Relaxed structures from a DFT study of an O vacancy near the interface of orthorhombic Hf0.5Zr0.5O2(100) on amorphous SiO2

They can include metastable forms and reference structures, such as a clean host or a free molecule. Learned potentials proposed many of the starting structures, and made any amorphous part.

A periodic cell (Hf50O347Si74Zr50, charge +2), relaxed in HSE06:
521
Lattice="11.3553 11.343 0 -11.2586 11.343 0 0 0 25.8547" pbc="T T T"
O -1.618 7.977 0.018
O -0.11 10.256 0.046
O -1.566 19.329 0.025
O -0.042 21.591 0.058
O 2.879 5.992 0.173
O -6.341 7.642 0.237
O -4.512 12.413 0.176
O 6.795 12.401 0.194
O 2.936 17.337 0.163
O 0.341 6.774 0.331
O 4.949 7.648 0.252
O -4.033 8.844 0.267
O 7.265 8.842 0.266
O -1.946 13.239 0.304
O 9.364 13.228 0.295
O 0.395 18.12 0.326
O -8.84 10.921 0.391
O 2.442 10.91 0.366
O -6.356 15.478 0.415
O 4.945 15.465 0.422
Hf 1.092 4.964 0.947
Zr 2.464 13.167 0.946
Hf 1.144 16.306 0.929
Zr -2.192 4.118 0.959
Hf -7.739 9.281 1.044
Zr -8.84 13.174 0.958
Zr -2.141 15.472 0.953
Hf 3.55 9.284 1.051
Zr -0.016 8.595 1.196
Zr 0.039 19.931 1.209
Zr 4.648 5.837 1.304
Zr -4.472 10.693 1.276
Zr 6.831 10.681 1.292
Zr 4.701 17.178 1.298
Hf -3.077 7.393 1.408
Hf -0.793 11.943 1.436
Hf 10.516 11.941 1.438
Hf -5.338 14.127 1.366
Hf 5.966 14.119 1.376
Hf -3.029 18.742 1.408
O -2.514 10.745 1.76
O 8.79 10.745 1.765
O -7.012 12.967 1.797
O 4.288 12.955 1.795
O -0.345 15.066 1.848
O -0.399 3.715 1.859
O -4.715 6.201 1.883
O 1.851 8.461 1.902
O -4.67 17.553 1.883
O 1.914 19.809 1.894
O -5.981 10.1 2.409
O 5.321 10.1 2.431
O -3.57 14.68 2.439
O 7.74 14.671 2.445
O 2.07 14.752 2.443
O 0.928 1.096 2.467
O 2.018 3.411 2.453
O 0.978 12.439 2.461
O -2.418 5.612 2.605
O -1.399 7.933 2.566
O -2.371 16.96 2.595
O -1.356 19.28 2.57
O 3.211 5.596 2.67
O -7.146 7.926 2.661
O 4.147 7.937 2.686
O -0.273 10.23 2.7
O -4.774 12.373 2.748
O 3.267 16.937 2.669
O -0.227 21.575 2.698
O 6.525 12.371 2.764
O 0.76 17.508 2.945
O 0.709 6.157 2.955
O -3.815 8.689 2.972
O 7.482 8.698 2.977
O 3.012 10.759 3.047
O -5.965 15.396 3.011
O 5.346 15.385 3.017
O -1.511 1.628 3.114
O -8.288 10.761 3.051
O -1.461 12.978 3.111
Zr 0.257 2.851 3.617
Zr 2.412 7.33 3.618
Zr -6.664 11.864 3.611
Zr 4.641 11.856 3.622
Zr 0.308 14.198 3.609
Zr 2.472 18.676 3.609
Zr -4.249 5.119 3.657
Zr -2.044 9.7 3.719
Zr 9.264 9.704 3.723
Zr -4.203 16.47 3.651
Hf 3.428 4.086 4.018
Hf -1 6.306 4.021
Hf -5.656 8.598 3.959
Hf 5.645 8.604 3.98
Hf -10.048 10.889 3.985
Hf 1.258 10.888 3.99
Hf -3.303 13.166 4.016
Hf 8.003 13.161 4.026
Hf 3.478 15.427 4.018
Hf -0.949 17.65 4.013
O -0.947 4.254 4.545
O -5.465 6.544 4.488
O 5.836 6.551 4.491
O 1.273 8.806 4.542
O -3.197 11.114 4.537
O -7.744 13.345 4.479
O 3.568 13.34 4.492
O -0.909 15.597 4.527
O 1.312 20.148 4.514
O 8.107 11.112 4.552
O 0.519 1.291 5.04
O -6.232 10.353 5.029
O 0.568 12.634 5.035
O 2.758 5.824 5.125
O -1.728 8.102 5.063
O 5.066 10.359 5.065
O -3.952 14.913 5.065
O 7.358 14.91 5.07
O 2.809 17.168 5.125
O -1.683 19.447 5.059
O 1.685 3.56 5.246
O -2.825 5.83 5.238
O 1.736 14.9 5.237
O -2.786 17.181 5.227
O -7.349 8.088 5.267
O 3.955 8.091 5.313
O -0.59 10.385 5.285
O -5.063 12.652 5.34
O -0.539 21.73 5.277
O 6.25 12.647 5.359
O 0.195 6.551 5.733
O -4.329 8.836 5.675
O 6.97 8.844 5.691
O -8.827 11.104 5.727
O 2.481 11.101 5.737
O -6.562 15.626 5.717
O 4.742 15.617 5.719
O 0.236 17.887 5.721
O -2.078 13.384 5.76
O 9.237 13.383 5.764
Zr -2.188 4.088 6.299
Zr 4.577 6.346 6.283
Zr 0.073 8.642 6.273
Zr -4.461 10.901 6.268
Zr 6.863 10.903 6.296
Zr -8.942 13.151 6.283
Zr 2.363 13.151 6.283
Zr -2.146 15.44 6.289
Zr 4.626 17.695 6.276
Zr 0.13 19.981 6.261
Hf -3.184 7.433 6.585
Hf -7.655 9.687 6.604
Hf 3.655 9.697 6.643
Hf -0.888 11.991 6.602
Hf 10.429 11.986 6.608
Hf 1.416 16.49 6.65
Hf -3.131 18.782 6.584
Hf 1.367 5.145 6.653
Hf -5.393 14.239 6.658
Hf 5.914 14.238 6.664
O -4.875 6.255 7.122
O -4.839 17.622 7.135
O 1.975 19.924 7.136
O -0.362 4.019 7.211
O 1.897 8.634 7.221
O -2.637 10.87 7.182
O 8.682 10.868 7.196
O -7.121 13.124 7.2
O 4.183 13.115 7.235
O -0.311 15.341 7.172
O 0.832 1.16 7.61
O -5.902 10.255 7.648
O 0.873 12.485 7.598
O -1.373 19.328 7.643
O 3.135 5.698 7.691
O -1.423 7.973 7.657
O 5.418 10.263 7.721
O -3.633 14.809 7.724
O 7.679 14.795 7.724
O 3.196 17.016 7.694
O -0.284 10.222 7.846
O -2.485 17.056 7.839
O -0.212 21.579 7.825
O 1.993 3.421 7.948
O -2.522 5.705 7.865
O -7.034 7.995 7.868
O 4.249 8.025 7.933
O 2.036 14.75 7.946
O -4.736 12.528 7.981
O 6.569 12.525 7.988
O -3.784 8.598 8.332
O 7.514 8.593 8.346
O 0.807 17.635 8.336
O -1.521 1.79 8.431
O 0.757 6.322 8.353
O -8.232 10.843 8.373
O 3.081 10.873 8.385
O -1.483 13.119 8.429
O 5.301 15.332 8.426
O -6.007 15.351 8.419
Zr -2.124 9.779 8.847
Zr -4.372 5.241 8.908
Zr 2.487 7.436 8.896
Zr 9.243 9.753 8.877
Zr -6.515 12.001 8.948
Zr 0.218 14.254 8.937
Zr -4.316 16.599 8.909
Zr 2.544 18.795 8.87
Zr 0.199 2.897 8.957
Zr 4.797 12.016 8.97
Hf -10.078 10.836 9.147
Hf 1.229 10.858 9.127
Hf -1.093 6.433 9.181
Hf -1.046 17.786 9.172
Hf 3.441 4.053 9.349
Hf -5.618 8.732 9.281
Hf 5.728 8.729 9.302
Hf -3.334 13.305 9.338
Hf 7.996 13.287 9.333
Hf 3.472 15.409 9.341
O -5.579 6.645 9.699
O 5.695 6.674 9.709
O 1.262 20.131 9.652
O 1.279 8.809 9.835
O -0.935 15.722 9.82
O -0.9 4.432 9.903
O -3.003 11.31 9.991
O 8.277 11.282 9.973
O -7.705 13.326 10.002
O 3.613 13.339 10.047
O 0.633 1.222 10.126
O 0.711 12.591 10.101
O 2.753 5.832 10.247
O -6.127 10.499 10.237
O 2.777 17.19 10.249
O -1.651 19.523 10.231
O -1.679 8.193 10.253
O -2.868 5.99 10.41
O -0.617 10.421 10.35
O 5.061 10.483 10.385
O -3.951 15.082 10.402
O 7.371 15.065 10.405
O -2.841 17.342 10.388
O -0.542 21.741 10.359
O -7.408 8.229 10.54
O 1.625 3.535 10.621
O -5.053 12.829 10.632
O 6.262 12.811 10.61
O 1.669 14.901 10.639
O 3.815 8.234 10.659
O -4.291 8.988 10.943
O 7.016 9.001 10.968
O 2.265 10.902 11.046
O 4.726 15.689 11.036
O 0.048 17.914 11.011
O -2.122 2.227 11.127
O 0.139 6.7 11.055
O -9.035 10.853 11.132
O -2.111 13.585 11.139
O -6.582 15.678 11.061
Zr -0.036 8.761 11.39
Zr 4.484 17.777 11.438
Zr 0.182 20.024 11.445
Zr -2.267 4.283 11.513
Zr 4.488 6.416 11.481
Zr -9.058 12.896 11.517
Zr 2.205 12.927 11.506
Zr -2.212 15.654 11.484
Zr -4.592 10.999 11.679
Zr 6.856 11.014 11.675
Hf -1.338 11.797 11.663
Hf 10.114 11.793 11.671
Hf 1.201 5.232 11.815
Hf -3.161 7.553 11.828
Hf 1.267 16.625 11.846
Hf -3.008 18.915 11.838
Hf 3.666 9.788 12.072
Hf -5.326 14.412 12.105
Hf 5.954 14.411 12.057
O -4.952 6.375 12.17
O -4.836 17.713 12.157
Hf -7.969 9.505 12.341
O 1.871 19.567 12.276
O -0.45 3.978 12.532
O -0.386 15.333 12.491
O 0.309 1.493 12.628
O -2.872 11.137 12.615
O 8.523 11.186 12.614
O 0.274 12.812 12.608
O 2.906 5.964 12.767
O -1.514 8.199 12.836
O 3.056 17.138 12.825
O -0.386 10.293 12.917
O 3.533 12.038 12.922
O -1.358 19.552 12.874
O -0.264 21.678 12.941
O -2.55 5.803 12.997
O -7.8 12.348 12.989
O -2.446 17.162 12.978
O -6.148 10.412 13.082
O -5.187 12.629 13.131
O 6.158 12.627 13.092
O -6.713 7.747 13.186
O 4.673 7.724 13.2
O 5.302 10.366 13.182
O -3.763 15.161 13.215
O 7.472 15.16 13.22
O 1.904 3.304 13.253
O 1.921 14.533 13.287
Si 0.298 2.879 13.435
Si 0.288 14.203 13.414
O -4.053 8.272 13.547
O 7.336 8.272 13.538
O 2.323 9.359 13.471
O 4.506 14.613 13.499
O -6.72 14.783 13.548
Si -5.235 7.228 13.595
Si 6.154 7.225 13.586
O 0.766 5.837 13.754
Si -6.471 11.865 13.793
Si 4.916 11.861 13.793
O 0.859 17.154 13.779
Si -1.076 9.262 13.993
Si -0.912 20.636 14.025
Si -3.395 16.498 14.143
Si -3.514 5.152 14.155
O -8.603 9.836 14.199
Si 2.241 6.095 14.305
Si 2.335 17.441 14.321
Si 3.179 3.488 14.368
Si 3.192 14.802 14.382
O -4.854 6.003 14.621
O -4.723 17.35 14.62
O 0.186 8.574 14.717
O 0.356 20.05 14.814
O -0.238 2.674 14.888
Si 1.766 8.83 14.908
O -0.3 14.053 14.86
O 2.917 4.886 15.119
O -2.138 9.605 15.145
O 9.214 9.618 15.129
O 2.969 16.195 15.148
O 2.488 7.414 15.175
O 2.573 18.756 15.201
Si 1.917 20.246 15.204
O -6.5 12.024 15.415
O 4.847 12.031 15.405
O -2.637 4.98 15.492
O -8.41 13.684 15.455
O 2.925 13.66 15.495
O -2.505 16.324 15.468
O 0.336 11.696 15.937
O -10.887 11.623 15.998
Si -0.225 1.756 16.22
Si -0.291 13.147 16.2
O 1.871 9.714 16.267
O -1.789 7.333 16.437
Si -7.182 13.17 16.375
Si 4.184 13.179 16.387
O -1.757 18.71 16.44
O -6.258 14.509 16.53
O 5.131 14.5 16.539
Si -2.032 8.925 16.637
O -1.831 12.934 16.617
O 9.576 12.925 16.61
Si -2.056 20.298 16.629
Si -1.9 5.75 16.729
Si -1.857 17.129 16.731
O 1.819 20.865 16.715
O -0.503 4.989 17.034
Si 0.644 10.503 17.003
O -0.465 16.391 17.107
Si 0.592 21.823 17.168
O 0.566 2.628 17.325
O -0.696 9.608 17.284
O 0.517 13.981 17.319
O -3.827 14.445 17.312
O 7.778 9.156 17.426
O 7.558 14.39 17.351
O -0.817 21.023 17.396
O -3.407 9.17 17.49
Si -5.286 14.946 17.749
Si 6.107 14.928 17.766
O -7.624 12.733 17.871
O 3.763 12.726 17.882
Si -2.637 13.542 17.878
Si 8.773 13.499 17.885
Si -0.208 3.808 18.122
O -2.658 5.561 18.124
Si -0.223 15.164 18.149
O -5.231 16.519 18.149
O -2.695 16.922 18.073
O 6.17 16.505 18.154
O 1.071 11.178 18.412
O -10.47 11.321 18.52
O -1.549 3.093 18.715
O -3.275 12.342 18.737
O 8.197 12.259 18.721
O -1.59 14.468 18.706
Si -4.149 8.924 18.944
Si 7.073 8.92 18.901
Si -3.949 5.81 19.026
O -5.76 14.101 19.036
Si -3.973 17.159 18.991
O 5.614 14.101 19.058
O -5.767 9.062 19.205
O 5.461 9.074 19.204
O 0.68 4.344 19.327
O -3.932 7.381 19.325
O 7.285 7.382 19.293
Si -7.049 13.182 19.341
Si 4.323 13.185 19.356
O 0.678 15.63 19.375
O 1.292 6.899 19.699
O 1.329 18.199 19.682
O -1.157 11.317 19.783
O 7.814 9.938 19.911
O -3.436 9.978 19.946
Si 0.383 10.922 19.868
Si -2.736 11.433 19.958
Si 8.529 11.375 20.026
O 0.645 20.674 20.039
Si 0.389 22.249 20.004
O 0.521 9.349 20.09
O -6.584 11.862 20.117
O 10.098 11.198 20.198
O 4.784 11.876 20.151
O -3.842 5.05 20.438
Si 1.181 5.433 20.376
O -8.184 8.662 20.37
O 3.074 8.738 20.419
O -7.998 13.985 20.397
O 3.351 13.988 20.386
O -3.828 16.398 20.398
Si 1.199 16.747 20.386
Si 1.63 19.535 20.55
Si 1.543 8.231 20.586
Si -6.586 8.77 20.6
Si 4.682 8.794 20.623
O 2.652 5.089 20.913
O 2.669 16.408 20.924
O 1.027 11.75 21.089
O -10.187 11.703 21.154
O 5.123 15.693 21.236
O -3.04 12.207 21.324
O 8.022 12.19 21.298
O -6.175 15.629 21.25
Si 3.556 3.88 21.437
O -6.076 7.433 21.36
O 5.178 7.441 21.368
Si 3.613 15.227 21.433
O 0.206 5.511 21.671
O -6.257 9.921 21.692
O 5.053 9.931 21.718
Si -6.54 11.497 21.697
Si 4.731 11.5 21.73
Si -4.668 15.928 21.691
Si 6.631 15.941 21.711
O 0.233 16.858 21.684
O 1.073 7.931 22.11
O 1.154 19.265 22.081
O -3.973 14.578 22.223
O 3.289 11.757 22.349
O 7.266 14.575 22.266
O -7.927 11.8 22.418
O -5.399 12.351 22.45
Si -3.918 12.984 22.405
Si 1.714 11.972 22.526
Si 7.278 12.983 22.451
Si -9.514 11.959 22.582
O 5.784 12.386 22.575
Si 0.461 6.61 22.839
O -4.756 17.09 22.822
Si 0.517 17.968 22.834
O -4.795 5.749 22.851
Si -5.818 7.006 22.902
Si 5.473 6.998 22.9
O 3.328 3.661 23.032
O 3.396 14.98 23.025
O 1.414 13.445 23.133
O 1.39 2.082 23.172
O 4.106 6.656 23.678
O -0.897 6.753 23.696
O -10.019 10.883 23.697
O 1.212 10.911 23.662
O 4.158 18.017 23.661
O -0.836 18.131 23.696
O -5.111 8.203 23.76
O 6.179 8.191 23.768
O -3.144 12.748 23.81
O 8.128 12.732 23.81
O 1.621 6.206 23.872
O 1.675 17.558 23.869
Si 2.488 2.831 24.14
Si 2.523 14.161 24.118
Si 2.838 6.925 24.675
Si 2.896 18.276 24.668
O -7.95 13.085 24.99
O 3.323 13.055 24.964
O 2.674 8.453 25.177
O 2.736 19.802 25.174
Si -1.111 6.435 25.284
Si -5.407 8.668 25.258
Si 5.886 8.665 25.264
Si -10.146 11.081 25.277
Si 1.136 11.091 25.251
Si 7.981 13.239 25.306
Si -3.32 13.253 25.3
Si -1.06 17.793 25.279
O 1.852 3.564 25.5
O -0.624 4.791 25.543
O 1.903 14.905 25.48
O -0.576 16.143 25.53
O -6.079 10.092 25.642
O 5.216 10.09 25.656
O 7.492 14.739 25.671
O -3.811 14.752 25.662
O 0.6 1.202 25.797
O -2.658 5.891 25.843
O 0.636 12.552 25.789
O -2.607 17.246 25.836
